Relaxed point defects in SrNb4O6 (P4/mmm)

Each is one defect in a periodic cell, named by the atoms that it adds and removes. Nearby atoms may have rearranged, and its site needn't be the most stable one. Unless it was free, the lattice is the bulk crystal's, which may come from another functional.

One O vacancy (Nb24O35Sr6), relaxed in r2SCAN:
65
Lattice="-4.1756 8.3512 0 -4.1756 -4.1756 -8.083 -4.1756 -4.1756 8.083" pbc="T T T"
O -4.176 -2.091 -6.22
O -6.274 -0.005 -6.165
O -8.357 2.091 -6.139
Nb -6.275 2.09 -6.051
Nb -6.266 -2.095 -6.044
Nb -4.166 -2.089 -4.077
O -4.174 -0.001 -4.062
Nb -6.265 4.184 -4.075
Nb -6.262 -4.184 -4.008
O -4.176 -4.176 -4.042
Nb -8.351 -2.088 -4.017
O -8.353 0.001 -4.021
Nb -6.263 0 -4.042
Nb -8.361 2.089 -4.006
Nb -6.263 -6.263 -1.953
Nb -6.252 -2.09 -2.032
Nb -2.088 -2.088 -2.046
Nb -6.261 2.095 -2.039
O -4.176 2.088 -1.951
O -6.256 -4.178 -1.864
O -8.351 -2.088 -1.885
O -4.169 -2.091 -1.944
O -10.446 0.002 -1.864
O -6.253 0.005 -1.918
O -2.09 -0.004 -1.941
O -8.351 2.091 -1.863
O -6.261 4.179 -1.941
Sr -8.438 -4.109 0
Sr -4.105 -4.095 0
O -10.472 -2.161 0
O -2.088 -2.088 0
O -6.23 -2.014 0
Sr -8.264 -0.066 0
Sr -4.2 0.042 0
O -6.175 2.102 0
O -2.176 2.074 0
Sr -4.151 4.133 0
Sr -4.246 8.271 0
O -6.256 -4.178 1.864
O -8.351 -2.088 1.885
O -4.169 -2.091 1.944
O -10.446 0.002 1.864
O -6.253 0.005 1.918
O -2.09 -0.004 1.941
O -8.351 2.091 1.863
O -6.261 4.179 1.941
Nb -6.263 -6.263 1.953
Nb -6.252 -2.09 2.032
Nb -2.088 -2.088 2.046
Nb -6.261 2.095 2.039
O -4.176 2.088 1.951
Nb -6.262 -4.184 4.008
O -4.176 -4.176 4.042
Nb -8.351 -2.088 4.017
O -8.353 0.001 4.021
Nb -6.263 0 4.042
Nb -8.361 2.089 4.006
Nb -4.166 -2.089 4.077
O -4.174 -0.001 4.062
Nb -6.265 4.184 4.075
Nb -6.266 -2.095 6.044
O -8.357 2.091 6.139
Nb -6.275 2.09 6.051
O -4.176 -2.091 6.22
O -6.274 -0.005 6.165
